Relaxed structures from a DFT study of gaseous SiF3(OAc); name: (acetato)trifluorosilane

They can include metastable forms and fragments. An ion may have rearranged or come apart. Learned potentials proposed many of the starting structures.

The neutral form of SiF3(OAc) (2 C, 3 F, 3 H, 2 O and 1 Si atoms, singlet), relaxed in ωB97X-D3(BJ):
11
pbc="F F F"
Si -0.447 0.296 -1.885
F -0.564 -1.166 -2.443
F -1.869 0.957 -1.799
F 0.428 1.139 -2.883
O -1.188 -0.91 0.56
C -0.162 -0.297 0.637
C 0.699 -0.13 1.852
O 0.354 0.353 -0.452
H 0.259 -0.667 2.688
H 1.701 -0.507 1.64
H 0.789 0.932 2.086

The cation of SiF3(OAc) (2 C, 3 F, 3 H, 2 O and 1 Si atoms, charge +1, doublet), relaxed in ωB97X-D3(BJ):
11
pbc="F F F"
Si -1.222 0.547 -1.626
F -1.439 -0.868 -2.225
F -2.439 1.032 -0.792
F -0.67 1.589 -2.624
O -0.796 -1.07 0.962
C 0.147 -0.333 0.57
C 1.37 -0.33 1.421
O 0.058 0.366 -0.489
H 1.273 -0.998 2.276
H 2.199 -0.639 0.776
H 1.517 0.704 1.75

The anion of SiF3(OAc) (2 C, 3 F, 3 H, 2 O and 1 Si atoms, charge -1, doublet), relaxed in ωB97X-D3(BJ):
11
pbc="F F F"
Si -0.527 0.129 -1.527
F -0.17 -1.326 -2.164
F -2.039 0.562 -1.934
F 0.176 0.954 -2.778
O -1.01 -0.586 0.06
C -0.215 0.309 0.688
C 0.678 -0.165 1.796
O 0.389 0.991 -0.358
H 0.085 -0.651 2.574
H 1.412 -0.894 1.411
H 1.223 0.676 2.233

The neutral form of SiF2(OAc) (2 C, 2 F, 3 H, 2 O and 1 Si atoms, doublet), relaxed in ωB97X-D3(BJ):
10
pbc="F F F"
Si 0.277 -0.588 2.094
F -0.311 0.279 3.294
F -0.518 -1.966 2.086
O -0.166 0.295 0.734
C 0.355 -0.149 -0.437
C -0.095 0.655 -1.62
O 1.098 -1.097 -0.461
H -1.182 0.595 -1.702
H 0.375 0.272 -2.523
H 0.168 1.703 -1.465

The anion of SiF2(OAc) (2 C, 2 F, 3 H, 2 O and 1 Si atoms, charge -1, singlet), relaxed in ωB97X-D3(BJ):
10
pbc="F F F"
Si -1.028 -1.89 0.409
F 0.139 -2.157 -0.768
F -2.014 -0.901 -0.523
O -0.172 -0.605 1.286
C 0.442 0.511 0.949
C 0.42 0.898 -0.517
O 1.001 1.21 1.775
H 0.832 0.086 -1.118
H -0.614 1.033 -0.84
H 0.991 1.815 -0.655
